Relaxed structures from a DFT study of an adlayer of atomic N on Co(0001)

They can include metastable forms and reference structures, such as a clean host or a free molecule. Learned potentials proposed many of the starting structures, and made any amorphous part.

A slab (Co64N9, net moment 87.1 μB), relaxed in rev-vdW-DF2 with the first 32 atoms held:
73
Lattice="9.913 0 0 -4.9565 8.5849 0 0 0 20" pbc="T T F"
Co 0 1.431 6
Co 2.478 1.431 6
Co 4.957 1.431 6
Co 7.435 1.431 6
Co -1.239 3.577 6
Co 1.239 3.577 6
Co 3.717 3.577 6
Co 6.196 3.577 6
Co -2.478 5.723 6
Co 0 5.723 6
Co 2.478 5.723 6
Co 4.957 5.723 6
Co -3.717 7.87 6
Co -1.239 7.87 6
Co 1.239 7.87 6
Co 3.717 7.87 6
Co 1.239 0.715 8.001
Co 3.717 0.715 8.001
Co 6.196 0.715 8.001
Co 8.674 0.715 8.001
Co 0 2.862 8.001
Co 2.478 2.862 8.001
Co 4.957 2.862 8.001
Co 7.435 2.862 8.001
Co -1.239 5.008 8.001
Co 1.239 5.008 8.001
Co 3.717 5.008 8.001
Co 6.196 5.008 8.001
Co -2.478 7.154 8.001
Co 0 7.154 8.001
Co 2.478 7.154 8.001
Co 4.957 7.154 8.001
Co -0.033 1.403 10.042
Co 2.451 1.435 9.998
Co 4.958 1.427 10.006
Co 7.426 1.434 9.974
Co -1.246 3.593 9.987
Co 1.229 3.572 9.998
Co 3.708 3.576 9.974
Co 6.199 3.597 10.026
Co -2.474 5.716 10.016
Co 0.003 5.737 9.962
Co 2.51 5.712 10.002
Co 4.964 5.734 10.034
Co -3.732 7.868 10
Co -1.224 7.869 9.998
Co 3.735 7.864 10.027
Co 1.25 7.876 10.053
Co 4.985 2.836 11.947
Co 1.318 4.995 11.936
Co -2.41 7.146 11.94
Co 3.72 0.71 11.983
Co -0.006 2.842 11.97
Co 2.484 7.078 11.986
Co 8.601 0.712 12.121
Co 1.257 0.774 12.142
Co 2.418 2.823 12.118
Co 7.456 2.945 12.109
Co 3.719 4.946 12.118
Co -1.139 5.034 12.141
Co 6.126 0.728 12.17
Co 6.244 5.018 12.177
Co 0.037 7.168 12.157
Co 5.013 7.193 12.264
N 3.779 3.388 13.021
N 4.824 0.032 13.132
N 7.37 1.529 13.074
N 1.101 2.224 13.137
N -2.383 4.358 13.138
N 4.964 5.646 13.14
N 0.22 5.68 13.059
N 3.559 7.816 13.083
N -3.442 7.904 13.063

A slab (Co64N9, net moment 86.7 μB), relaxed in rev-vdW-DF2 with the first 32 atoms held:
73
Lattice="9.913 0 0 -4.9565 8.5849 0 0 0 20" pbc="T T F"
Co 0 1.431 6
Co 2.478 1.431 6
Co 4.957 1.431 6
Co 7.435 1.431 6
Co -1.239 3.577 6
Co 1.239 3.577 6
Co 3.717 3.577 6
Co 6.196 3.577 6
Co -2.478 5.723 6
Co 0 5.723 6
Co 2.478 5.723 6
Co 4.957 5.723 6
Co -3.717 7.87 6
Co -1.239 7.87 6
Co 1.239 7.87 6
Co 3.717 7.87 6
Co 1.239 0.715 8.001
Co 3.717 0.715 8.001
Co 6.196 0.715 8.001
Co 8.674 0.715 8.001
Co 0 2.862 8.001
Co 2.478 2.862 8.001
Co 4.957 2.862 8.001
Co 7.435 2.862 8.001
Co -1.239 5.008 8.001
Co 1.239 5.008 8.001
Co 3.717 5.008 8.001
Co 6.196 5.008 8.001
Co -2.478 7.154 8.001
Co 0 7.154 8.001
Co 2.478 7.154 8.001
Co 4.957 7.154 8.001
Co -0.019 1.394 10.046
Co 4.967 1.427 10.038
Co 7.439 1.428 9.977
Co -1.245 3.592 9.98
Co 1.231 3.557 9.983
Co 3.709 3.565 9.982
Co 6.209 3.592 9.986
Co -2.471 5.725 10.028
Co -0.005 5.727 9.95
Co 2.482 5.726 9.962
Co 4.97 5.742 10.003
Co -3.729 7.867 10.019
Co -1.224 7.891 10.017
Co 1.241 7.881 10.037
Co 3.739 7.859 10.029
Co 2.477 1.414 10.06
Co -0.006 2.838 11.945
Co 1.327 4.964 11.919
Co 3.642 4.963 11.935
Co 4.931 2.899 11.96
Co 2.465 7.078 11.961
Co -2.399 7.164 11.963
Co 8.624 0.675 12.14
Co 7.449 2.937 12.091
Co -1.169 5 12.132
Co 6.204 4.971 12.139
Co 0.025 7.116 12.132
Co 6.164 0.705 12.17
Co 1.249 0.754 12.186
Co 2.424 2.889 12.184
Co 3.765 0.814 12.254
Co 5.01 7.114 12.317
N 0.205 5.626 13.031
N 7.404 1.526 13.063
N 1.063 2.224 13.139
N 3.803 2.362 13.138
N -2.429 4.359 13.126
N 4.825 5.478 13.067
N 3.55 7.768 13.085
N -3.474 7.865 13.089
N -0.008 8.493 13.16

A slab (Co64N9, net moment 86.3 μB), relaxed in rev-vdW-DF2 with the first 32 atoms held:
73
Lattice="9.913 0 0 -4.9565 8.5849 0 0 0 20" pbc="T T F"
Co 0 1.431 6
Co 2.478 1.431 6
Co 4.957 1.431 6
Co 7.435 1.431 6
Co -1.239 3.577 6
Co 1.239 3.577 6
Co 3.717 3.577 6
Co 6.196 3.577 6
Co -2.478 5.723 6
Co 0 5.723 6
Co 2.478 5.723 6
Co 4.957 5.723 6
Co -3.717 7.87 6
Co -1.239 7.87 6
Co 1.239 7.87 6
Co 3.717 7.87 6
Co 1.239 0.715 8.001
Co 3.717 0.715 8.001
Co 6.196 0.715 8.001
Co 8.674 0.715 8.001
Co 0 2.862 8.001
Co 2.478 2.862 8.001
Co 4.957 2.862 8.001
Co 7.435 2.862 8.001
Co -1.239 5.008 8.001
Co 1.239 5.008 8.001
Co 3.717 5.008 8.001
Co 6.196 5.008 8.001
Co -2.478 7.154 8.001
Co 0 7.154 8.001
Co 2.478 7.154 8.001
Co 4.957 7.154 8.001
Co 0.003 1.433 10
Co 4.975 1.418 10.044
Co 7.431 1.411 9.961
Co -1.261 3.576 9.975
Co 1.245 3.601 10.021
Co 3.708 3.588 10.008
Co 6.211 3.572 9.973
Co -2.492 5.728 10.032
Co -0.013 5.72 9.963
Co 2.471 5.715 9.99
Co 4.959 5.721 9.991
Co 3.742 7.835 10.015
Co -3.719 7.883 9.984
Co -1.233 7.895 10.017
Co 1.232 7.851 10.049
Co 2.487 1.43 10.058
Co 8.724 0.639 11.943
Co -0.005 2.867 11.941
Co 4.945 2.887 11.95
Co -2.439 7.186 11.965
Co 2.525 7.162 11.985
Co 7.439 2.767 12.115
Co -1.328 4.931 12.086
Co 6.186 4.942 12.12
Co 1.186 5.03 12.082
Co 3.684 4.995 12.075
Co -0.076 7.155 12.147
Co 5.015 7.16 12.138
Co 6.217 0.636 12.172
Co 1.231 0.795 12.153
Co 2.429 2.874 12.189
Co 3.779 0.821 12.261
N 7.584 1.282 13.045
N 2.441 5.817 13.033
N -3.554 7.908 13.045
N 1.061 2.254 13.14
N 3.821 2.387 13.139
N 7.383 4.18 13.114
N -0.125 5.675 13.053
N 4.949 5.671 13.072
N 0.015 8.529 13.19

A slab (Co64N10, net moment 86.3 μB), relaxed in rev-vdW-DF2 with the first 32 atoms held:
74
Lattice="9.913 0 0 -4.9565 8.5849 0 0 0 20" pbc="T T F"
Co 0 1.431 6
Co 2.478 1.431 6
Co 4.957 1.431 6
Co 7.435 1.431 6
Co -1.239 3.577 6
Co 1.239 3.577 6
Co 3.717 3.577 6
Co 6.196 3.577 6
Co -2.478 5.723 6
Co 0 5.723 6
Co 2.478 5.723 6
Co 4.957 5.723 6
Co -3.717 7.87 6
Co -1.239 7.87 6
Co 1.239 7.87 6
Co 3.717 7.87 6
Co 1.239 0.715 8.001
Co 3.717 0.715 8.001
Co 6.196 0.715 8.001
Co 8.674 0.715 8.001
Co 0 2.862 8.001
Co 2.478 2.862 8.001
Co 4.957 2.862 8.001
Co 7.435 2.862 8.001
Co -1.239 5.008 8.001
Co 1.239 5.008 8.001
Co 3.717 5.008 8.001
Co 6.196 5.008 8.001
Co -2.478 7.154 8.001
Co 0 7.154 8.001
Co 2.478 7.154 8.001
Co 4.957 7.154 8.001
Co 7.435 1.436 9.917
Co 0.006 1.414 9.984
Co 2.478 1.441 10.017
Co 4.952 1.413 9.984
Co -1.241 3.587 9.998
Co 1.246 3.592 10.017
Co 3.712 3.591 10.016
Co 6.199 3.587 9.998
Co -2.478 5.719 9.985
Co 0.02 5.715 9.989
Co 4.938 5.715 9.988
Co -3.727 7.864 10.026
Co -1.229 7.865 10.024
Co 1.242 7.862 10.011
Co 3.718 7.861 10.012
Co 2.479 5.686 10.074
Co -0.051 2.806 11.921
Co 5.01 2.804 11.918
Co -2.478 7.173 11.996
Co 2.479 7.162 11.98
Co 6.194 0.721 12.052
Co 8.677 0.722 12.052
Co 2.479 2.808 12.089
Co 7.438 2.877 12.067
Co -1.291 5.021 12.094
Co 6.25 5.014 12.099
Co 0.013 7.207 12.134
Co 4.947 7.203 12.139
Co 1.245 0.706 12.169
Co 3.71 0.707 12.167
Co 1.192 4.965 12.335
Co 3.764 4.964 12.341
N 7.435 1.433 13.034
N 5.034 0.043 13.142
N 9.833 0.04 13.143
N 1.102 3.317 13.056
N 3.859 3.315 13.055
N 7.439 4.254 13.127
N -0.157 5.809 13.131
N 5.118 5.805 13.136
N 2.479 5.909 13.132
N -2.478 8.459 13.135

A slab (Co64N10, net moment 85.2 μB), relaxed in rev-vdW-DF2 with the first 32 atoms held:
74
Lattice="9.913 0 0 -4.9565 8.5849 0 0 0 20" pbc="T T F"
Co 0 1.431 6
Co 2.478 1.431 6
Co 4.957 1.431 6
Co 7.435 1.431 6
Co -1.239 3.577 6
Co 1.239 3.577 6
Co 3.717 3.577 6
Co 6.196 3.577 6
Co -2.478 5.723 6
Co 0 5.723 6
Co 2.478 5.723 6
Co 4.957 5.723 6
Co -3.717 7.87 6
Co -1.239 7.87 6
Co 1.239 7.87 6
Co 3.717 7.87 6
Co 1.239 0.715 8.001
Co 3.717 0.715 8.001
Co 6.196 0.715 8.001
Co 8.674 0.715 8.001
Co 0 2.862 8.001
Co 2.478 2.862 8.001
Co 4.957 2.862 8.001
Co 7.435 2.862 8.001
Co -1.239 5.008 8.001
Co 1.239 5.008 8.001
Co 3.717 5.008 8.001
Co 6.196 5.008 8.001
Co -2.478 7.154 8.001
Co 0 7.154 8.001
Co 2.478 7.154 8.001
Co 4.957 7.154 8.001
Co 7.435 1.405 9.95
Co -1.244 3.576 9.946
Co 0.001 5.733 9.937
Co -0.013 1.403 10.026
Co 4.973 1.418 10.04
Co 1.241 3.579 10.003
Co 3.704 3.585 10.006
Co 6.2 3.579 9.958
Co -2.485 5.729 9.989
Co 2.473 5.721 10.005
Co 4.951 5.74 9.995
Co -3.734 7.871 10.018
Co -1.217 7.896 10.005
Co 2.48 1.424 10.055
Co 1.27 7.847 10.088
Co 3.731 7.843 10.06
Co -0.019 2.852 11.939
Co -2.394 7.167 11.931
Co 4.936 2.889 11.956
Co 7.424 2.886 12.005
Co -1.293 4.959 12.006
Co 1.154 4.973 12.033
Co 8.654 0.732 12.1
Co 6.244 4.944 12.069
Co 3.71 4.973 12.079
Co -0.036 7.152 12.139
Co 6.183 0.69 12.17
Co 1.255 0.775 12.167
Co 2.42 2.861 12.193
Co 2.509 7.093 12.201
Co 3.772 0.811 12.261
Co 5.059 7.139 12.352
N -0.116 5.685 13.037
N 7.4 1.521 13.06
N 1.044 2.234 13.137
N 3.81 2.368 13.141
N -2.452 4.252 13.108
N 5.007 5.53 13.102
N 2.404 5.571 13.064
N -3.396 7.912 13.087
N 3.704 7.924 13.148
N 0.015 8.52 13.188

A slab (Co64N10, net moment 86.3 μB), relaxed in rev-vdW-DF2 with the first 32 atoms held:
74
Lattice="9.913 0 0 -4.9565 8.5849 0 0 0 20" pbc="T T F"
Co 0 1.431 6
Co 2.478 1.431 6
Co 4.957 1.431 6
Co 7.435 1.431 6
Co -1.239 3.577 6
Co 1.239 3.577 6
Co 3.717 3.577 6
Co 6.196 3.577 6
Co -2.478 5.723 6
Co 0 5.723 6
Co 2.478 5.723 6
Co 4.957 5.723 6
Co -3.717 7.87 6
Co -1.239 7.87 6
Co 1.239 7.87 6
Co 3.717 7.87 6
Co 1.239 0.715 8.001
Co 3.717 0.715 8.001
Co 6.196 0.715 8.001
Co 8.674 0.715 8.001
Co 0 2.862 8.001
Co 2.478 2.862 8.001
Co 4.957 2.862 8.001
Co 7.435 2.862 8.001
Co -1.239 5.008 8.001
Co 1.239 5.008 8.001
Co 3.717 5.008 8.001
Co 6.196 5.008 8.001
Co -2.478 7.154 8.001
Co 0 7.154 8.001
Co 2.478 7.154 8.001
Co 4.957 7.154 8.001
Co 7.426 1.415 9.948
Co 0.009 5.738 9.948
Co -0.016 1.415 10.021
Co 2.456 1.444 9.993
Co 4.964 1.414 9.993
Co -1.239 3.577 9.955
Co 1.245 3.599 10.021
Co 3.708 3.595 10.005
Co 6.199 3.591 9.986
Co -2.489 5.714 9.986
Co 2.496 5.717 10.049
Co 4.943 5.731 10.047
Co -3.737 7.869 10.005
Co -1.22 7.872 9.993
Co 3.732 7.857 10.049
Co 1.273 7.85 10.089
Co 5.009 2.809 11.911
Co -2.407 7.136 11.911
Co 3.722 0.713 11.984
Co 0.001 2.861 11.955
Co 7.443 2.9 12.022
Co -1.268 4.981 12.022
Co 1.271 0.781 12.133
Co 8.65 0.771 12.08
Co 2.438 2.802 12.133
Co 1.18 5.001 12.08
Co 6.252 4.976 12.137
Co 6.158 0.713 12.159
Co 2.521 7.13 12.188
Co -0.017 7.187 12.159
Co 3.735 4.909 12.317
Co 5.051 7.189 12.317
N 4.852 0.06 13.131
N 7.379 1.523 13.061
N 1.093 2.231 13.13
N 3.838 3.253 13.061
N -2.42 4.259 13.125
N -0.107 5.725 13.061
N 2.388 5.677 13.135
N -3.377 7.928 13.061
N 3.712 7.971 13.135
N 5.086 5.649 13.194

A slab (Co64N10, net moment 85.6 μB), relaxed in rev-vdW-DF2 with the first 32 atoms held:
74
Lattice="9.913 0 0 -4.9565 8.5849 0 0 0 20" pbc="T T F"
Co 0 1.431 6
Co 2.478 1.431 6
Co 4.957 1.431 6
Co 7.435 1.431 6
Co -1.239 3.577 6
Co 1.239 3.577 6
Co 3.717 3.577 6
Co 6.196 3.577 6
Co -2.478 5.723 6
Co 0 5.723 6
Co 2.478 5.723 6
Co 4.957 5.723 6
Co -3.717 7.87 6
Co -1.239 7.87 6
Co 1.239 7.87 6
Co 3.717 7.87 6
Co 1.239 0.715 8.001
Co 3.717 0.715 8.001
Co 6.196 0.715 8.001
Co 8.674 0.715 8.001
Co 0 2.862 8.001
Co 2.478 2.862 8.001
Co 4.957 2.862 8.001
Co 7.435 2.862 8.001
Co -1.239 5.008 8.001
Co 1.239 5.008 8.001
Co 3.717 5.008 8.001
Co 6.196 5.008 8.001
Co -2.478 7.154 8.001
Co 0 7.154 8.001
Co 2.478 7.154 8.001
Co 4.957 7.154 8.001
Co 7.433 1.43 9.92
Co 0.01 1.429 10.048
Co 4.941 1.408 9.992
Co -1.247 3.576 9.964
Co 1.255 3.603 10.032
Co 3.712 3.589 10.008
Co 6.192 3.576 9.996
Co -2.479 5.715 9.975
Co 0.014 5.723 9.956
Co 2.505 5.709 10.027
Co 4.946 5.712 9.979
Co -3.723 7.885 10.034
Co -1.237 7.862 10.034
Co 1.237 7.859 10.018
Co 3.729 7.877 10.008
Co 2.472 1.43 10.062
Co 4.986 2.788 11.929
Co 0.001 2.909 11.965
Co 7.438 2.884 12.043
Co -1.278 4.985 12.041
Co -2.511 7.154 11.989
Co 2.499 7.186 11.967
Co 6.179 0.716 12.063
Co 8.65 0.734 12.081
Co 2.46 2.836 12.139
Co 6.257 4.988 12.08
Co 1.237 5.052 12.113
Co -0.005 7.167 12.143
Co 4.958 7.189 12.107
Co 3.694 0.643 12.213
Co 3.774 4.958 12.298
Co 1.186 0.777 12.489
N 7.403 1.465 13.037
N 3.848 3.33 13.07
N -2.455 4.26 13.113
N -0.087 5.698 13.063
N 5.129 5.79 13.107
N 2.477 5.882 13.067
N 5.044 0.003 13.151
N 1.108 2.422 13.183
N -2.485 8.378 13.185
N 4.746 8.516 13.2

A slab (Co64N12, net moment 85 μB), relaxed in rev-vdW-DF2 with the first 32 atoms held:
76
Lattice="9.913 0 0 -4.9565 8.5849 0 0 0 20" pbc="T T F"
Co 0 1.431 6
Co 2.478 1.431 6
Co 4.957 1.431 6
Co 7.435 1.431 6
Co -1.239 3.577 6
Co 1.239 3.577 6
Co 3.717 3.577 6
Co 6.196 3.577 6
Co -2.478 5.723 6
Co 0 5.723 6
Co 2.478 5.723 6
Co 4.957 5.723 6
Co -3.717 7.87 6
Co -1.239 7.87 6
Co 1.239 7.87 6
Co 3.717 7.87 6
Co 1.239 0.715 8.001
Co 3.717 0.715 8.001
Co 6.196 0.715 8.001
Co 8.674 0.715 8.001
Co 0 2.862 8.001
Co 2.478 2.862 8.001
Co 4.957 2.862 8.001
Co 7.435 2.862 8.001
Co -1.239 5.008 8.001
Co 1.239 5.008 8.001
Co 3.717 5.008 8.001
Co 6.196 5.008 8.001
Co -2.478 7.154 8.001
Co 0 7.154 8.001
Co 2.478 7.154 8.001
Co 4.957 7.154 8.001
Co 2.467 1.422 9.937
Co 0.006 1.421 10.041
Co 4.971 1.416 9.977
Co 7.464 1.437 10.029
Co -1.239 3.566 9.968
Co 1.23 3.575 9.986
Co 3.72 3.597 9.981
Co 6.221 3.568 9.998
Co -2.5 5.714 10.006
Co 0.007 5.732 10.007
Co 2.479 5.737 10.027
Co 4.952 5.74 9.994
Co -3.727 7.881 9.995
Co -1.242 7.858 10.013
Co 1.239 7.87 10.037
Co 3.725 7.886 10.024
Co 4.921 2.838 11.915
Co 3.784 0.72 12.02
Co 0.039 2.905 12.045
Co 2.505 2.918 12.009
Co -1.234 5.062 12.028
Co 6.206 0.731 12.124
Co 1.246 5.02 12.124
Co 3.683 5.001 12.136
Co 6.143 4.991 12.057
Co -2.485 7.137 12.075
Co 2.438 7.152 12.146
Co 1.323 0.744 12.16
Co 7.459 2.915 12.216
Co 4.947 7.159 12.168
Co 8.703 0.744 12.256
Co -0.037 7.167 12.317
N 2.675 1.546 13.031
N 6.005 3.511 13.032
N 0.094 1.551 13.137
N -1.119 3.713 13.08
N 2.476 4.231 13.131
N 4.929 5.657 13.13
N -3.629 7.843 13.128
N 4.959 0.15 13.163
N 7.358 1.424 13.195
N -1.385 6.366 13.159
N 1.283 6.409 13.198
N 3.629 7.822 13.18

A slab (Co64N12, net moment 85.5 μB), relaxed in rev-vdW-DF2 with the first 32 atoms held:
76
Lattice="9.913 0 0 -4.9565 8.5849 0 0 0 20" pbc="T T F"
Co 0 1.431 6
Co 2.478 1.431 6
Co 4.957 1.431 6
Co 7.435 1.431 6
Co -1.239 3.577 6
Co 1.239 3.577 6
Co 3.717 3.577 6
Co 6.196 3.577 6
Co -2.478 5.723 6
Co 0 5.723 6
Co 2.478 5.723 6
Co 4.957 5.723 6
Co -3.717 7.87 6
Co -1.239 7.87 6
Co 1.239 7.87 6
Co 3.717 7.87 6
Co 1.239 0.715 8.001
Co 3.717 0.715 8.001
Co 6.196 0.715 8.001
Co 8.674 0.715 8.001
Co 0 2.862 8.001
Co 2.478 2.862 8.001
Co 4.957 2.862 8.001
Co 7.435 2.862 8.001
Co -1.239 5.008 8.001
Co 1.239 5.008 8.001
Co 3.717 5.008 8.001
Co 6.196 5.008 8.001
Co -2.478 7.154 8.001
Co 0 7.154 8.001
Co 2.478 7.154 8.001
Co 4.957 7.154 8.001
Co 2.474 1.428 9.924
Co 0.007 5.728 9.949
Co -0.001 1.412 10.028
Co 4.984 1.428 9.974
Co -1.25 3.564 9.989
Co 1.237 3.571 9.962
Co 3.729 3.603 9.975
Co -2.495 5.721 9.989
Co 2.492 5.736 10.023
Co -3.734 7.878 10.028
Co -1.245 7.87 9.962
Co 1.257 7.875 10.023
Co 7.459 1.44 10.058
Co 6.232 3.598 10.06
Co 4.977 5.74 10.058
Co 3.73 7.877 10.063
Co 4.92 2.841 11.921
Co 3.792 0.713 11.981
Co 0.045 2.875 12.003
Co 2.513 2.928 11.982
Co -1.185 5.039 11.968
Co -2.445 7.187 12.003
Co 1.338 0.772 12.145
Co 1.22 4.993 12.051
Co -0.023 7.145 12.051
Co 6.164 0.69 12.161
Co 3.68 4.993 12.162
Co 2.408 7.114 12.179
Co 8.67 0.71 12.308
Co 7.45 2.875 12.334
Co 6.215 5.015 12.335
Co 4.95 7.153 12.308
N 2.706 1.562 13.004
N 0.077 1.531 13.121
N 5.954 3.438 13.126
N -1.082 3.683 13.063
N 2.429 4.24 13.11
N -2.308 5.807 13.064
N 1.138 6.381 13.124
N -3.592 7.886 13.121
N -0.07 8.569 13.11
N 3.574 7.787 13.242
N 7.305 1.367 13.253
N 4.836 5.643 13.254

A slab (Co64N12, net moment 86.1 μB), relaxed in rev-vdW-DF2 with the first 32 atoms held:
76
Lattice="9.913 0 0 -4.9565 8.5849 0 0 0 20" pbc="T T F"
Co 0 1.431 6
Co 2.478 1.431 6
Co 4.957 1.431 6
Co 7.435 1.431 6
Co -1.239 3.577 6
Co 1.239 3.577 6
Co 3.717 3.577 6
Co 6.196 3.577 6
Co -2.478 5.723 6
Co 0 5.723 6
Co 2.478 5.723 6
Co 4.957 5.723 6
Co -3.717 7.87 6
Co -1.239 7.87 6
Co 1.239 7.87 6
Co 3.717 7.87 6
Co 1.239 0.715 8.001
Co 3.717 0.715 8.001
Co 6.196 0.715 8.001
Co 8.674 0.715 8.001
Co 0 2.862 8.001
Co 2.478 2.862 8.001
Co 4.957 2.862 8.001
Co 7.435 2.862 8.001
Co -1.239 5.008 8.001
Co 1.239 5.008 8.001
Co 3.717 5.008 8.001
Co 6.196 5.008 8.001
Co -2.478 7.154 8.001
Co 0 7.154 8.001
Co 2.478 7.154 8.001
Co 4.957 7.154 8.001
Co 2.473 1.427 9.939
Co -0.004 5.72 9.939
Co 0 1.416 10.038
Co 4.969 1.422 9.972
Co 7.463 1.445 10.037
Co -1.249 3.579 10.038
Co 1.224 3.567 9.996
Co 3.717 3.59 9.973
Co 6.222 3.59 10.05
Co -2.478 5.708 10.038
Co 2.491 5.715 9.972
Co 4.985 5.738 10.037
Co -3.727 7.872 10.038
Co -1.254 7.859 9.996
Co 1.238 7.882 9.973
Co 3.744 7.883 10.05
Co 4.902 2.829 11.912
Co 2.423 7.121 11.912
Co 3.778 0.718 12.018
Co 2.51 2.916 12.023
Co 1.299 5.01 12.019
Co 0.031 7.208 12.025
Co 6.169 0.697 12.103
Co 0.019 2.873 12.055
Co 3.69 4.99 12.102
Co -2.458 7.165 12.055
Co 1.327 0.766 12.157
Co -1.152 5.058 12.154
Co 8.661 0.697 12.307
Co 7.413 2.855 12.314
Co 6.183 4.989 12.308
Co 4.934 7.147 12.313
N 2.687 1.552 13.049
N 0.208 5.843 13.049
N 0.054 1.5 13.142
N 5.924 3.418 13.128
N -1.151 3.589 13.141
N 2.448 4.28 13.11
N -2.424 5.792 13.142
N 3.445 7.71 13.127
N -3.629 7.88 13.141
N -0.031 8.572 13.11
N 7.29 1.342 13.242
N 4.812 5.634 13.242

A slab (Co64N12, net moment 85.9 μB), relaxed in rev-vdW-DF2 with the first 32 atoms held:
76
Lattice="9.913 0 0 -4.9565 8.5849 0 0 0 20" pbc="T T F"
Co 0 1.431 6
Co 2.478 1.431 6
Co 4.957 1.431 6
Co 7.435 1.431 6
Co -1.239 3.577 6
Co 1.239 3.577 6
Co 3.717 3.577 6
Co 6.196 3.577 6
Co -2.478 5.723 6
Co 0 5.723 6
Co 2.478 5.723 6
Co 4.957 5.723 6
Co -3.717 7.87 6
Co -1.239 7.87 6
Co 1.239 7.87 6
Co 3.717 7.87 6
Co 1.239 0.715 8.001
Co 3.717 0.715 8.001
Co 6.196 0.715 8.001
Co 8.674 0.715 8.001
Co 0 2.862 8.001
Co 2.478 2.862 8.001
Co 4.957 2.862 8.001
Co 7.435 2.862 8.001
Co -1.239 5.008 8.001
Co 1.239 5.008 8.001
Co 3.717 5.008 8.001
Co 6.196 5.008 8.001
Co -2.478 7.154 8.001
Co 0 7.154 8.001
Co 2.478 7.154 8.001
Co 4.957 7.154 8.001
Co 2.469 1.419 9.949
Co 4.967 1.435 9.938
Co -1.254 7.864 9.948
Co 0.008 1.405 10.045
Co -1.255 3.566 9.995
Co 1.23 3.574 9.963
Co 3.727 3.605 9.969
Co -2.495 5.738 10.046
Co -0.008 5.714 9.963
Co 2.487 5.727 10.012
Co 4.978 5.745 10.049
Co 1.27 7.862 9.97
Co 3.747 7.875 10.049
Co 7.47 1.447 10.059
Co 6.228 3.598 10.059
Co -3.703 7.875 10.105
Co 6.137 0.694 11.911
Co 4.91 2.821 11.908
Co 3.801 0.765 11.959
Co 0.029 2.879 12.01
Co 2.502 2.936 11.967
Co -1.211 5.027 12.015
Co 0.072 7.138 11.965
Co 1.213 4.994 12.07
Co 3.667 4.997 12.137
Co 2.443 7.117 12.139
Co 1.342 0.785 12.241
Co -2.372 7.214 12.247
Co 8.637 0.712 12.32
Co 6.171 4.977 12.32
Co 4.964 7.16 12.322
Co 7.412 2.848 12.368
N 2.73 1.608 13.037
N -0.96 7.999 13.036
N 7.149 1.269 13.148
N 0.034 1.532 13.132
N 5.914 3.41 13.148
N -1.123 3.645 13.08
N 2.429 4.242 13.109
N -2.378 5.704 13.133
N 1.169 6.425 13.107
N 4.813 5.639 13.241
N 3.572 7.788 13.241
N -3.657 7.908 13.242

A slab (Co64N13, net moment 85.3 μB), relaxed in rev-vdW-DF2 with the first 32 atoms held:
77
Lattice="9.913 0 0 -4.9565 8.5849 0 0 0 20" pbc="T T F"
Co 0 1.431 6
Co 2.478 1.431 6
Co 4.957 1.431 6
Co 7.435 1.431 6
Co -1.239 3.577 6
Co 1.239 3.577 6
Co 3.717 3.577 6
Co 6.196 3.577 6
Co -2.478 5.723 6
Co 0 5.723 6
Co 2.478 5.723 6
Co 4.957 5.723 6
Co -3.717 7.87 6
Co -1.239 7.87 6
Co 1.239 7.87 6
Co 3.717 7.87 6
Co 1.239 0.715 8.001
Co 3.717 0.715 8.001
Co 6.196 0.715 8.001
Co 8.674 0.715 8.001
Co 0 2.862 8.001
Co 2.478 2.862 8.001
Co 4.957 2.862 8.001
Co 7.435 2.862 8.001
Co -1.239 5.008 8.001
Co 1.239 5.008 8.001
Co 3.717 5.008 8.001
Co 6.196 5.008 8.001
Co -2.478 7.154 8.001
Co 0 7.154 8.001
Co 2.478 7.154 8.001
Co 4.957 7.154 8.001
Co -0.003 1.413 10.001
Co 2.472 1.42 9.961
Co 4.959 1.431 9.977
Co -1.252 3.568 9.99
Co 1.247 3.577 9.973
Co 3.738 3.572 10.01
Co -2.494 5.727 10.005
Co 0.002 5.728 9.972
Co 2.482 5.726 10.015
Co 4.961 5.727 10.013
Co -3.724 7.863 10.031
Co -1.251 7.868 9.96
Co 1.247 7.89 10.01
Co 3.723 7.87 10.011
Co 7.448 1.457 10.051
Co 6.226 3.577 10.052
Co 3.728 0.723 12.036
Co 0.043 2.876 11.99
Co 2.485 2.875 12.043
Co -1.207 5.042 11.995
Co 0.011 7.155 12.04
Co 1.258 0.72 12.115
Co 6.202 0.731 12.08
Co 4.972 2.858 12.075
Co 1.219 4.999 12.108
Co 3.667 4.961 12.113
Co 2.411 7.134 12.115
Co -2.47 7.173 12.122
Co 8.68 0.708 12.189
Co 6.189 5.018 12.193
Co 4.906 7.127 12.19
Co 7.483 2.889 12.392
N 4.965 1.435 13.098
N 0.035 1.528 13.103
N 2.518 1.53 13.087
N -1.023 3.701 13.101
N 2.439 4.23 13.113
N -2.378 5.707 13.108
N 1.163 6.441 13.113
N -1.133 7.856 13.089
N 7.379 1.347 13.227
N 6.096 3.567 13.227
N 4.826 5.636 13.169
N 3.575 7.803 13.168
N -3.73 7.866 13.155
